Relaxed structures from a DFT study of Te on Ge's site at the extrinsic stacking fault on (111) in Ge (Fd-3m)

They can include metastable forms and reference structures, such as a clean host or a free molecule. Learned potentials proposed many of the starting structures, and made any amorphous part.

A guest at one site (Ge167Te), relaxed in r2SCAN:
168
Lattice="12.042 -6.9525 0 0 13.9049 0 0 0 22.9869" pbc="T T T"
Ge 10.017 -3.47 2.423
Ge 4.014 -0.015 2.418
Ge 8.027 0.009 2.433
Ge 1.994 3.483 2.418
Ge 6.012 3.47 2.38
Ge 10.019 3.464 2.433
Ge -0.001 6.95 2.43
Ge 4.022 6.946 2.433
Ge 8.01 6.944 2.433
Ge 12.024 6.941 2.429
Ge 2.004 10.409 2.423
Ge 6.019 10.428 2.43
Ge 12.028 -4.636 3.216
Ge 6.024 -1.162 3.248
Ge 10.033 -1.155 3.249
Ge 3.999 2.308 3.185
Ge 12.036 2.315 3.247
Ge 2.007 5.797 3.248
Ge 10.019 5.784 3.245
Ge 4.016 9.265 3.249
Ge 8.024 9.265 3.247
Ge 2 12.733 3.216
Ge 8.005 2.322 3.265
Ge 6.014 5.771 3.265
Ge 4.948 2.856 5.339
Ge 8.039 -4.602 5.704
Ge 11.886 -4.582 5.669
Ge 6.027 -1.179 5.705
Ge 10.036 -1.14 5.705
Ge 8.068 2.28 5.729
Ge 1.993 5.808 5.705
Ge 6.009 5.846 5.729
Ge 10.002 5.774 5.701
Ge 0.035 9.262 5.704
Ge 4.031 9.26 5.705
Ge 1.976 12.584 5.669
Ge 8.044 -2.305 6.534
Ge 12.03 -2.291 6.542
Te 2.145 1.237 6.476
Ge 10.095 1.162 6.536
Ge 7.993 4.614 6.522
Ge 2.027 8.118 6.534
Ge 6.054 8.16 6.536
Ge 4.031 11.563 6.542
Ge 6.074 1.109 6.567
Ge 11.985 4.607 6.551
Ge 3.998 4.705 6.567
Ge 9.983 8.075 6.551
Ge 8.031 -2.316 9.013
Ge 12.041 -2.304 9.019
Ge 6.035 1.151 9.034
Ge 10.047 1.154 9.012
Ge 8.022 4.631 9.003
Ge 12.025 4.622 9.026
Ge 4.015 4.65 9.034
Ge 2.01 8.112 9.013
Ge 6.024 8.123 9.012
Ge 10.016 8.102 9.026
Ge 4.026 11.579 9.019
Ge 1.984 1.145 9.178
Ge 8.019 -4.629 9.848
Ge 6.025 -1.162 9.849
Ge 10.03 -1.156 9.845
Ge 4.034 2.328 9.846
Ge 8.04 2.318 9.841
Ge 2.007 5.798 9.849
Ge 6.028 5.803 9.841
Ge 10.022 5.785 9.846
Ge 0.001 9.259 9.848
Ge 4.014 9.263 9.845
Ge 11.997 -4.614 9.854
Ge 2.003 12.696 9.854
Ge 8.03 -4.634 12.298
Ge 12.037 -4.632 12.307
Ge 6.022 -1.167 12.298
Ge 10.034 -1.157 12.296
Ge 4.017 2.318 12.3
Ge 8.035 2.317 12.292
Ge 2.001 5.798 12.298
Ge 6.025 5.799 12.292
Ge 10.031 5.791 12.297
Ge 0.002 9.27 12.298
Ge 4.015 9.267 12.296
Ge 2.008 12.739 12.307
Ge 10.029 -3.471 13.125
Ge 4.017 -0.002 13.114
Ge 8.026 0 13.113
Ge 12.037 0.002 13.12
Ge 2.007 3.479 13.114
Ge 6.028 3.48 13.111
Ge 10.037 3.475 13.118
Ge 4.013 6.95 13.113
Ge 8.029 6.954 13.118
Ge 12.039 6.95 13.11
Ge 2.009 10.42 13.125
Ge 6.021 10.423 13.12
Ge 10.032 -3.476 15.601
Ge 0.002 0.001 15.588
Ge 4.012 -0.002 15.592
Ge 8.026 -0.001 15.589
Ge 12.038 0 15.597
Ge 2.005 3.475 15.592
Ge 6.021 3.476 15.59
Ge 10.037 3.476 15.594
Ge 4.012 6.95 15.589
Ge 8.029 6.953 15.594
Ge 2.006 10.425 15.601
Ge 6.019 10.424 15.597
Ge 6.021 -1.162 16.409
Ge 10.031 -1.158 16.416
Ge -0.001 2.317 16.415
Ge 4.014 2.317 16.411
Ge 8.029 2.316 16.411
Ge 2.005 5.794 16.409
Ge 6.021 5.794 16.411
Ge 10.04 5.796 16.405
Ge -0.001 9.269 16.419
Ge 4.013 9.265 16.416
Ge 8.027 9.269 16.419
Ge 2.006 12.745 16.415
Ge 2.006 -1.159 18.87
Ge 6.02 -1.163 18.862
Ge 10.031 -1.156 18.868
Ge 0 2.316 18.87
Ge 4.014 2.317 18.867
Ge 8.027 2.317 18.866
Ge 2.004 5.794 18.862
Ge 6.02 5.792 18.866
Ge 10.042 5.797 18.856
Ge -0.001 9.269 18.873
Ge 4.015 9.264 18.868
Ge 8.028 9.268 18.873
Ge 10.037 -5.795 19.685
Ge 8.027 -2.317 19.684
Ge 12.038 -2.316 19.677
Ge 2.008 1.158 19.687
Ge 6.02 1.153 19.679
Ge 10.033 1.16 19.687
Ge 4.009 4.636 19.679
Ge 8.039 4.641 19.664
Ge 2.007 8.109 19.684
Ge 6.022 8.108 19.687
Ge 0 11.588 19.685
Ge 4.014 11.582 19.677
Ge 10.034 -5.793 22.142
Ge 4.02 -2.321 22.131
Ge 8.027 -2.315 22.141
Ge 2.009 1.159 22.144
Ge 6.024 1.164 22.131
Ge 10.033 1.16 22.143
Ge 0.001 4.641 22.131
Ge 4.021 4.634 22.131
Ge 8.044 4.644 22.11
Ge 2.009 8.108 22.141
Ge 6.022 8.108 22.143
Ge 0.001 11.585 22.142
Ge 4.019 -0.006 22.949
Ge 2.005 3.483 22.949
Ge 6.048 3.491 22.916
Ge 6.024 -3.479 22.959
Ge 10.038 -3.472 22.951
Ge 0.001 0 22.957
Ge 8.025 0.002 22.96
Ge 10.035 3.478 22.959
Ge 4.015 6.948 22.96
Ge 0 6.955 22.959
Ge 8.03 6.95 22.959
Ge 2.013 10.428 22.951

A guest at one site (Ge167Te), relaxed in r2SCAN:
168
Lattice="12.042 -6.9525 0 0 13.9049 0 0 0 22.9869" pbc="T T T"
Ge 12.01 -6.906 2.43
Ge 10.031 -3.477 2.421
Ge 4.021 -0.007 2.431
Ge 8.029 0.002 2.43
Ge 12.034 -0.004 2.435
Ge 1.947 3.476 2.43
Ge 6.028 3.486 2.418
Ge 10.033 3.484 2.422
Ge 4.004 6.945 2.422
Ge 8.025 6.957 2.435
Ge 2 10.414 2.418
Ge 6.016 10.422 2.43
Ge 6.027 -1.165 3.25
Ge 3.99 2.335 3.182
Ge 8.036 2.321 3.241
Ge 12.033 2.316 3.248
Ge 6.016 5.799 3.248
Ge 4.013 9.258 3.241
Ge 1.978 12.755 3.182
Ge 8.026 -4.629 3.252
Ge 12.003 -4.615 3.328
Ge 10.027 -1.164 3.253
Ge 2.002 5.791 3.252
Ge 10.032 5.796 3.253
Ge 4.263 2.472 5.613
Ge 1.993 12.451 5.613
Ge 6.017 -1.162 5.706
Ge 10.04 -1.166 5.71
Ge 8.123 2.331 5.695
Ge 1.944 5.786 5.71
Ge 6.038 5.787 5.708
Ge 10.006 5.845 5.711
Ge 4.047 9.175 5.695
Ge 0.014 9.255 5.708
Ge 8.035 9.264 5.709
Ge 0.206 2.196 5.787
Ge 10.086 -5.73 6.49
Ge 12.008 -2.397 6.49
Ge 8.027 -2.32 6.517
Ge 10.074 1.142 6.534
Ge 6.143 1.173 6.515
Ge 8.038 4.632 6.531
Ge 3.991 4.713 6.55
Ge 2.012 8.096 6.531
Ge 6.056 8.085 6.535
Ge 4.058 11.469 6.515
Ge 11.961 4.612 6.551
Te 2.791 0.704 6.897
Ge 8.019 -2.316 8.997
Ge 12.022 -2.284 8.968
Ge 6.014 1.163 8.997
Ge 10.024 1.168 9.01
Ge 3.999 4.649 9.029
Ge 8.019 4.638 9.009
Ge 12.02 4.637 9.029
Ge 1.997 8.113 9.009
Ge 6.005 8.112 9.011
Ge 9.993 8.108 8.967
Ge 4.005 11.586 8.996
Ge 1.972 1.176 9.331
Ge 11.938 -4.579 9.837
Ge 6.011 -1.157 9.815
Ge 10.02 -1.15 9.826
Ge 8.016 2.324 9.834
Ge 12.032 2.315 9.837
Ge 1.982 5.799 9.836
Ge 6.015 5.798 9.837
Ge 10.015 5.807 9.835
Ge 3.999 9.271 9.834
Ge 8.01 9.273 9.826
Ge 4.052 2.347 9.901
Ge 1.998 12.692 9.901
Ge 8.021 -4.631 12.281
Ge 12.025 -4.627 12.297
Ge 6.013 -1.156 12.275
Ge 10.026 -1.158 12.28
Ge 4.032 2.335 12.342
Ge 8.028 2.32 12.288
Ge 12.037 2.318 12.291
Ge 1.997 5.799 12.289
Ge 6.017 5.795 12.291
Ge 10.024 5.797 12.289
Ge 4.01 9.266 12.288
Ge 1.999 12.72 12.342
Ge 10.018 -3.469 13.12
Ge 4.011 -0.001 13.116
Ge 8.019 0.001 13.104
Ge 12.029 0 13.11
Ge 1.996 3.483 13.113
Ge 6.039 3.488 13.139
Ge 10.032 3.478 13.111
Ge 4.008 6.95 13.112
Ge 8.019 6.96 13.11
Ge 12.028 6.954 13.113
Ge 2.003 10.403 13.139
Ge 6.014 10.431 13.104
Ge 10.022 -3.472 15.596
Ge 4.009 0 15.593
Ge 8.018 0.002 15.584
Ge 12.032 0.001 15.589
Ge 1.997 3.478 15.591
Ge 6.022 3.482 15.61
Ge 10.029 3.479 15.59
Ge 4.007 6.952 15.59
Ge 8.02 6.956 15.589
Ge 12.033 6.956 15.591
Ge 2 10.42 15.61
Ge 6.012 10.432 15.584
Ge 12.032 -4.631 16.413
Ge 6.014 -1.157 16.409
Ge 10.025 -1.154 16.412
Ge 4.008 2.32 16.411
Ge 8.027 2.316 16.417
Ge 12.031 2.316 16.418
Ge 1.999 5.796 16.41
Ge 6.016 5.801 16.419
Ge 10.027 5.797 16.41
Ge 4.013 9.268 16.417
Ge 8.017 9.273 16.412
Ge 2 12.747 16.411
Ge 12.032 -4.633 18.869
Ge 6.011 -1.156 18.863
Ge 10.024 -1.156 18.867
Ge 4.005 2.319 18.867
Ge 8.023 2.317 18.872
Ge 12.032 2.318 18.873
Ge 1.997 5.794 18.866
Ge 6.013 5.798 18.873
Ge 10.028 5.797 18.866
Ge 4.009 9.27 18.872
Ge 8.017 9.274 18.867
Ge 1.999 12.749 18.867
Ge 8.015 -2.313 19.68
Ge 12.032 -2.314 19.683
Ge 1.999 1.161 19.686
Ge 6.013 1.16 19.683
Ge 10.028 1.159 19.692
Ge 4.005 4.636 19.683
Ge 8.022 4.638 19.682
Ge 12.035 4.638 19.683
Ge 2 8.111 19.682
Ge 6.015 8.114 19.692
Ge 10.025 8.115 19.683
Ge 4.006 11.59 19.684
Ge 10.024 -5.787 22.139
Ge 8.016 -2.314 22.133
Ge 12.028 -2.316 22.139
Ge 1.994 1.163 22.144
Ge 6.014 1.159 22.141
Ge 10.027 1.159 22.146
Ge 4.003 4.632 22.139
Ge 8.026 4.642 22.138
Ge 12.036 4.641 22.14
Ge 1.998 8.105 22.138
Ge 6.014 8.113 22.147
Ge 4.007 11.589 22.141
Ge 6.02 3.481 22.948
Ge 2 10.424 22.948
Ge 12.03 -6.946 22.962
Ge 6.014 -3.473 22.96
Ge 10.018 -3.469 22.955
Ge 4.003 0.004 22.958
Ge 8.02 0.001 22.96
Ge 12.034 -0.001 22.964
Ge 1.993 3.48 22.961
Ge 10.032 3.48 22.955
Ge 4.007 6.949 22.954
Ge 8.022 6.956 22.964

A guest at one site (Ge167Te), relaxed in r2SCAN:
168
Lattice="12.042 -6.9525 0 0 13.9049 0 0 0 22.9869" pbc="T T T"
Ge 10.02 -3.467 2.402
Ge 4.03 -0.01 2.424
Ge 8.032 -0.001 2.422
Ge 2.01 3.49 2.424
Ge 6.044 3.486 2.401
Ge 10.038 3.47 2.424
Ge 12.029 6.942 2.426
Ge -0.001 6.954 2.424
Ge 4.019 6.951 2.422
Ge 8.027 6.953 2.424
Ge 2.01 10.406 2.402
Ge 6.025 10.423 2.424
Ge 8.032 -4.637 3.248
Ge 12.029 -4.628 3.196
Ge 6.034 -1.167 3.244
Ge 10.038 -1.159 3.244
Ge 4.035 2.326 3.19
Ge 8.032 2.314 3.246
Ge 2.009 5.804 3.244
Ge 6.023 5.794 3.246
Ge 10.025 5.785 3.243
Ge 0.004 9.269 3.248
Ge 4.018 9.267 3.244
Ge 2.009 12.726 3.196
Ge 11.814 -4.496 5.621
Ge 4.256 2.454 5.614
Ge 2.017 12.474 5.621
Ge 8.014 -4.628 5.704
Ge 6.036 -1.163 5.697
Ge 10.021 -1.139 5.697
Ge 8.059 2.322 5.7
Ge 2.014 5.804 5.697
Ge 6.044 5.813 5.7
Ge 10.033 5.789 5.694
Ge 0.002 9.25 5.704
Ge 4.027 9.243 5.697
Ge 8.042 -2.319 6.532
Ge 12.028 -2.254 6.547
Ge 6.087 1.146 6.545
Te 2.015 1.16 6.535
Ge 10.04 1.157 6.541
Ge 8.028 4.632 6.531
Ge 12.006 4.595 6.546
Ge 4.039 4.693 6.545
Ge 2.016 8.119 6.532
Ge 6.025 8.112 6.541
Ge 9.985 8.095 6.545
Ge 4.065 11.539 6.547
Ge 8.033 -2.321 9.011
Ge 12.039 -2.306 9.023
Ge 6.035 1.155 9.021
Ge 10.034 1.155 9.019
Ge 4.021 4.643 9.021
Ge 8.028 4.631 9.011
Ge 12.036 4.623 9.022
Ge 2.01 8.112 9.011
Ge 6.02 8.107 9.019
Ge 10.024 8.107 9.022
Ge 4.025 11.574 9.023
Ge 2.004 1.153 9.305
Ge 6.029 -1.163 9.841
Ge 10.029 -1.157 9.847
Ge 8.036 2.32 9.846
Ge 2.01 5.798 9.841
Ge 6.03 5.794 9.846
Ge 10.032 5.789 9.842
Ge 0 9.257 9.845
Ge 4.016 9.258 9.847
Ge 8.02 9.271 9.845
Ge 11.998 -4.611 9.873
Ge 4.057 2.339 9.871
Ge 2.009 12.691 9.873
Ge 8.028 -4.635 12.296
Ge 12.031 -4.628 12.318
Ge 6.026 -1.161 12.295
Ge 10.037 -1.157 12.297
Ge 4.031 2.324 12.318
Ge 8.034 2.319 12.296
Ge 2.011 5.794 12.295
Ge 6.028 5.793 12.296
Ge 10.038 5.792 12.295
Ge 0.003 9.264 12.296
Ge 4.019 9.265 12.297
Ge 2.011 12.728 12.318
Ge 6.024 -3.478 13.114
Ge 10.024 -3.467 13.131
Ge 0.004 -0.001 13.111
Ge 4.019 -0.002 13.112
Ge 8.032 0.002 13.113
Ge 2.011 3.476 13.112
Ge 6.039 3.483 13.131
Ge 10.041 3.474 13.113
Ge 0.003 6.951 13.114
Ge 4.021 6.95 13.113
Ge 8.032 6.954 13.113
Ge 2.012 10.409 13.131
Ge 10.028 -3.477 15.605
Ge 4.013 -0.004 15.59
Ge 8.027 -0.002 15.591
Ge 12.041 -0.006 15.592
Ge 2.006 3.472 15.59
Ge 6.026 3.475 15.604
Ge 10.035 3.472 15.591
Ge 4.015 6.948 15.591
Ge 8.028 6.949 15.591
Ge 2.006 10.417 15.605
Ge 6.018 10.425 15.592
Ge 0.001 13.902 15.589
Ge 12.041 -4.638 16.412
Ge 6.021 -1.161 16.405
Ge 10.034 -1.159 16.417
Ge 4.014 2.314 16.411
Ge 8.032 2.314 16.416
Ge 12.039 2.311 16.416
Ge 2.008 5.79 16.405
Ge 6.023 5.793 16.416
Ge 10.037 5.791 16.405
Ge 4.016 9.264 16.417
Ge 8.024 9.266 16.416
Ge 2.007 12.741 16.412
Ge 6.02 -1.159 18.858
Ge 10.036 -1.159 18.869
Ge 0.001 2.315 18.867
Ge 4.015 2.314 18.866
Ge 8.031 2.313 18.869
Ge 12.041 2.314 18.868
Ge 2.009 5.788 18.858
Ge 6.022 5.793 18.869
Ge 10.04 5.793 18.857
Ge 4.017 9.266 18.869
Ge 8.027 9.265 18.868
Ge 2.008 12.743 18.867
Ge 4.017 -2.319 19.678
Ge 8.026 -2.318 19.671
Ge 2.009 1.156 19.682
Ge 6.022 1.156 19.677
Ge 10.036 1.156 19.686
Ge 0.003 4.633 19.678
Ge 4.015 4.632 19.677
Ge 8.035 4.636 19.671
Ge 2.009 8.104 19.671
Ge 6.023 8.108 19.686
Ge 10.037 8.107 19.678
Ge 0.001 11.586 19.678
Ge 10.036 -5.794 22.132
Ge 4.02 -2.32 22.131
Ge 8.024 -2.315 22.123
Ge 2.01 1.157 22.139
Ge 6.027 1.158 22.131
Ge 10.039 1.158 22.138
Ge 0.004 4.636 22.131
Ge 4.019 4.635 22.131
Ge 8.04 4.639 22.123
Ge 2.01 8.102 22.123
Ge 6.025 8.11 22.138
Ge 0.003 11.584 22.132
Ge 10.032 -3.471 22.932
Ge 4.021 -0.001 22.95
Ge 2.012 3.477 22.95
Ge 6.036 3.481 22.932
Ge 2.013 10.418 22.932
Ge 6.026 -3.477 22.952
Ge 0.003 -0.002 22.951
Ge 8.032 -0.002 22.951
Ge 10.04 3.476 22.952
Ge 0.005 6.952 22.952
Ge 4.018 6.952 22.951
Ge 8.033 6.952 22.952

A guest at one site (Ge167Te), relaxed in r2SCAN:
168
Lattice="12.042 -6.9525 0 0 13.9049 0 0 0 22.9869" pbc="T T T"
Ge 10.029 -3.478 2.427
Ge 4.014 -0.031 2.414
Ge 8.035 -0.007 2.43
Ge 12.038 -0.005 2.422
Ge 1.98 3.491 2.414
Ge 6.073 3.506 2.406
Ge 10.049 3.481 2.428
Ge 4.011 6.962 2.43
Ge 8.039 6.962 2.428
Ge 12.038 6.95 2.434
Ge 2.002 10.424 2.427
Ge 6.015 10.427 2.422
Ge 4.042 2.333 3.087
Ge 6.029 -1.162 3.249
Ge 8.049 2.312 3.239
Ge 2.008 5.802 3.249
Ge 6.027 5.815 3.239
Ge 8.015 -4.628 3.251
Ge 12.033 -4.636 3.25
Ge 10.039 -1.167 3.256
Ge 10.034 5.793 3.266
Ge 0 9.255 3.251
Ge 4.01 9.277 3.256
Ge 2.002 12.739 3.25
Ge 12 -4.603 5.697
Ge 6.018 -1.189 5.707
Ge 10.015 -1.181 5.715
Ge 8.068 2.348 5.693
Ge 12 2.258 5.705
Ge 1.98 5.806 5.707
Ge 6.067 5.813 5.693
Ge 10.061 5.809 5.725
Ge 3.986 9.264 5.715
Ge 7.956 9.263 5.705
Ge 2.014 12.694 5.697
Te 3.85 2.222 5.763
Ge 9.983 -5.754 6.506
Ge 8.018 -2.338 6.54
Ge 10.015 1.118 6.542
Ge 8.053 4.649 6.54
Ge 1.985 8.112 6.54
Ge 5.976 8.114 6.542
Ge 0.008 11.522 6.506
Ge 12.03 -2.312 6.552
Ge 6.156 1.107 6.572
Ge 4.037 4.777 6.572
Ge 4.013 11.574 6.552
Ge 0.974 0.562 6.989
Ge 10.07 -5.785 8.984
Ge 4.011 -2.311 9.031
Ge 8.035 -2.319 9.017
Ge 6.05 1.162 9.045
Ge 10.054 1.159 9.018
Ge 0.005 4.628 9.031
Ge 8.044 4.644 9.018
Ge 4.032 4.658 9.045
Ge 2.009 8.117 9.017
Ge 6.031 8.127 9.018
Ge 0.026 11.613 8.984
Ge 2.014 1.163 9.071
Ge 8.055 -4.638 9.827
Ge 6.028 -1.167 9.838
Ge 10.039 -1.156 9.835
Ge 4.039 2.331 9.832
Ge 8.056 2.327 9.839
Ge 2.004 5.804 9.838
Ge 6.044 5.812 9.839
Ge 10.058 5.807 9.812
Ge 0.011 9.294 9.827
Ge 4.018 9.272 9.835
Ge 2.014 -1.151 9.882
Ge 0.01 2.319 9.882
Ge 8.03 -4.63 12.283
Ge 12.029 -4.622 12.319
Ge 6.027 -1.156 12.293
Ge 10.038 -1.159 12.29
Ge 4.029 2.326 12.292
Ge 8.037 2.325 12.293
Ge 2.013 5.797 12.293
Ge 6.032 5.798 12.293
Ge 10.046 5.8 12.271
Ge 0.006 9.269 12.283
Ge 4.016 9.272 12.29
Ge 2.012 12.728 12.319
Ge 6.023 -3.476 13.109
Ge 10.025 -3.469 13.129
Ge 0.004 0.002 13.113
Ge 4.018 0.002 13.11
Ge 8.034 0.005 13.108
Ge 2.011 3.478 13.11
Ge 6.032 3.482 13.119
Ge 10.045 3.484 13.105
Ge 0.001 6.954 13.109
Ge 4.021 6.955 13.108
Ge 8.04 6.957 13.105
Ge 2.008 10.416 13.129
Ge 6.022 -3.475 15.588
Ge 10.031 -3.471 15.601
Ge 0 0 15.588
Ge 4.018 0.004 15.587
Ge 8.031 0.003 15.587
Ge 2.013 3.478 15.587
Ge 6.03 3.481 15.594
Ge 10.04 3.48 15.584
Ge 0.002 6.952 15.588
Ge 4.018 6.953 15.587
Ge 8.034 6.955 15.584
Ge 2.01 10.422 15.601
Ge 8.028 -4.635 16.414
Ge 2.01 -1.157 16.406
Ge 6.024 -1.156 16.408
Ge 10.037 -1.154 16.413
Ge 0.003 2.319 16.406
Ge 4.021 2.321 16.41
Ge 8.036 2.32 16.409
Ge 2.011 5.795 16.408
Ge 6.027 5.8 16.409
Ge 10.039 5.796 16.409
Ge 0 9.269 16.414
Ge 4.02 9.269 16.413
Ge 8.028 -4.636 18.868
Ge 2.008 -1.158 18.861
Ge 6.021 -1.158 18.863
Ge 10.035 -1.156 18.867
Ge 0.001 2.317 18.861
Ge 4.017 2.319 18.866
Ge 8.034 2.319 18.864
Ge 2.008 5.793 18.863
Ge 6.025 5.797 18.864
Ge 10.039 5.795 18.863
Ge -0.001 9.27 18.868
Ge 4.017 9.268 18.867
Ge 10.037 -5.793 19.682
Ge 4.014 -2.317 19.677
Ge 8.028 -2.316 19.68
Ge 2.009 1.16 19.681
Ge 6.025 1.16 19.679
Ge 10.037 1.159 19.688
Ge 0.001 4.634 19.677
Ge 4.018 4.637 19.679
Ge 8.033 4.638 19.677
Ge 2.008 8.11 19.68
Ge 6.023 8.112 19.688
Ge 0.002 11.589 19.682
Ge 10.037 -5.793 22.138
Ge 8.026 -2.317 22.136
Ge 12.035 -2.32 22.132
Ge 2.004 1.156 22.138
Ge 6.027 1.157 22.136
Ge 10.037 1.159 22.143
Ge 4.016 4.64 22.136
Ge 8.038 4.641 22.131
Ge 2.007 8.109 22.136
Ge 6.023 8.112 22.143
Ge 0.002 11.589 22.138
Ge 4.009 11.582 22.132
Ge 4.016 -0.001 22.943
Ge 2.007 3.478 22.943
Ge 6.03 3.481 22.937
Ge 6.017 -3.472 22.954
Ge 10.029 -3.477 22.958
Ge -0.001 -0.001 22.965
Ge 8.032 -0.001 22.96
Ge 10.039 3.478 22.959
Ge 0.002 6.946 22.954
Ge 4.015 6.956 22.96
Ge 8.032 6.955 22.959
Ge 2.004 10.423 22.958

A guest at one site (Ge167Te), relaxed in r2SCAN:
168
Lattice="12.042 -6.9525 0 0 13.9049 0 0 0 22.9869" pbc="T T T"
Ge 10.027 -3.472 2.427
Ge 4.012 -0.042 2.406
Ge 8.035 -0.004 2.429
Ge 12.034 0.007 2.426
Ge 1.967 3.5 2.406
Ge 6.058 3.5 2.405
Ge 10.039 3.481 2.427
Ge 12.03 6.948 2.428
Ge 4.012 6.964 2.429
Ge 8.032 6.958 2.427
Ge 2.004 10.424 2.427
Ge 6.021 10.422 2.426
Ge 4.014 2.32 3.025
Ge 12.028 -4.641 3.245
Ge 6.032 -1.165 3.245
Ge 8.038 2.311 3.246
Ge 2.005 5.811 3.245
Ge 6.019 5.81 3.246
Ge 1.992 12.741 3.246
Ge 8.028 -4.634 3.253
Ge 10.039 -1.16 3.26
Ge 10.028 5.793 3.261
Ge -0.001 9.273 3.253
Ge 4.013 9.277 3.26
Ge 8.029 -4.633 5.711
Ge 11.979 -4.619 5.701
Ge 6.035 -1.228 5.7
Ge 10.023 -1.152 5.72
Ge 8.084 2.334 5.702
Ge 1.952 5.845 5.7
Ge 6.061 5.838 5.702
Ge 10.038 5.798 5.721
Ge 0 9.274 5.711
Ge 4.011 9.26 5.72
Ge 1.987 12.687 5.701
Te 4.017 2.322 5.753
Ge 8.042 -2.336 6.545
Ge 12.028 -2.314 6.55
Ge 10.053 1.159 6.542
Ge 12.026 4.619 6.544
Ge 1.996 8.137 6.545
Ge 6.028 8.131 6.542
Ge 10.011 8.109 6.544
Ge 4.008 11.577 6.55
Ge 1.743 1.009 6.636
Ge 6.294 0.99 6.638
Ge 8.03 4.639 6.551
Ge 4.003 4.96 6.638
Ge 8.025 -2.321 9.016
Ge 12.034 -2.317 9.028
Ge 10.031 1.16 9.017
Ge 8.025 4.636 9.029
Ge 12.037 4.632 9.017
Ge 2 8.115 9.016
Ge 6.018 8.111 9.017
Ge 10.028 8.113 9.017
Ge 4.008 11.584 9.028
Ge 1.962 1.135 9.062
Ge 6.059 1.131 9.059
Ge 4.007 4.686 9.059
Ge 10.025 -1.156 9.837
Ge 4.011 2.318 9.792
Ge 12.036 2.317 9.838
Ge 10.036 5.796 9.837
Ge 4.009 9.264 9.837
Ge 8.022 9.269 9.838
Ge 12.018 -4.629 9.857
Ge 6.02 -1.182 9.856
Ge 8.042 2.324 9.857
Ge 1.984 5.809 9.856
Ge 6.031 5.806 9.857
Ge 1.998 12.726 9.857
Ge 8.027 -4.633 12.293
Ge 12.037 -4.628 12.305
Ge 6.019 -1.164 12.305
Ge 10.034 -1.157 12.291
Ge 4.013 2.319 12.27
Ge 8.033 2.325 12.305
Ge 1.999 5.798 12.305
Ge 6.028 5.797 12.305
Ge 10.035 5.796 12.292
Ge -0.001 9.272 12.293
Ge 4.013 9.271 12.291
Ge 2.009 12.742 12.305
Ge 10.029 -3.472 13.119
Ge 0 0.002 13.112
Ge 4.014 0.006 13.112
Ge 8.027 0.002 13.112
Ge 12.035 0.005 13.12
Ge 2.01 3.477 13.111
Ge 6.017 3.476 13.111
Ge 10.04 3.482 13.12
Ge 4.014 6.954 13.112
Ge 8.033 6.958 13.12
Ge 2.006 10.425 13.119
Ge 6.02 10.424 13.12
Ge 10.032 -3.474 15.594
Ge -0.001 0.002 15.588
Ge 4.012 0.002 15.588
Ge 8.026 0.002 15.588
Ge 12.039 0.002 15.594
Ge 2.006 3.477 15.588
Ge 6.019 3.477 15.588
Ge 10.035 3.478 15.595
Ge 4.012 6.953 15.588
Ge 8.028 6.955 15.595
Ge 2.005 10.428 15.594
Ge 6.019 10.428 15.594
Ge 8.027 -4.633 16.415
Ge 2.006 -1.157 16.409
Ge 6.02 -1.156 16.409
Ge 10.032 -1.155 16.41
Ge -0.001 2.319 16.409
Ge 4.013 2.319 16.411
Ge 8.027 2.319 16.409
Ge 2.007 5.795 16.409
Ge 6.02 5.796 16.409
Ge 10.037 5.797 16.411
Ge -0.001 9.272 16.415
Ge 4.013 9.269 16.41
Ge 8.026 -4.634 18.87
Ge 12.04 -4.633 18.865
Ge 2.005 -1.158 18.865
Ge 6.019 -1.158 18.865
Ge 10.029 -1.154 18.863
Ge 4.012 2.319 18.868
Ge 8.026 2.319 18.865
Ge 12.04 2.319 18.87
Ge 2.005 5.795 18.865
Ge 6.02 5.795 18.865
Ge 10.038 5.798 18.864
Ge 4.013 9.266 18.864
Ge 10.034 -5.791 19.685
Ge 8.026 -2.316 19.684
Ge 12.036 -2.313 19.674
Ge 2.006 1.16 19.684
Ge 6.02 1.16 19.684
Ge 10.033 1.162 19.684
Ge 4.013 4.637 19.684
Ge 8.032 4.64 19.674
Ge 2.005 8.112 19.684
Ge 6.02 8.112 19.684
Ge 0 11.589 19.685
Ge 4.013 11.584 19.674
Ge 10.034 -5.791 22.141
Ge 8.026 -2.317 22.14
Ge 12.03 -2.308 22.127
Ge 2.004 1.16 22.141
Ge 6.022 1.159 22.141
Ge 10.034 1.162 22.141
Ge 4.013 4.64 22.141
Ge 8.039 4.644 22.126
Ge 2.005 8.113 22.14
Ge 6.021 8.113 22.141
Ge -0.001 11.589 22.141
Ge 4.014 11.576 22.127
Ge 4.014 -0.009 22.939
Ge 1.997 3.485 22.938
Ge 6.031 3.485 22.938
Ge 12.039 -6.952 22.959
Ge 6.021 -3.476 22.956
Ge 10.033 -3.473 22.957
Ge 8.03 0 22.959
Ge 12.04 0.004 22.956
Ge 10.037 3.48 22.957
Ge 4.013 6.958 22.959
Ge 8.03 6.956 22.957
Ge 2.007 10.429 22.957
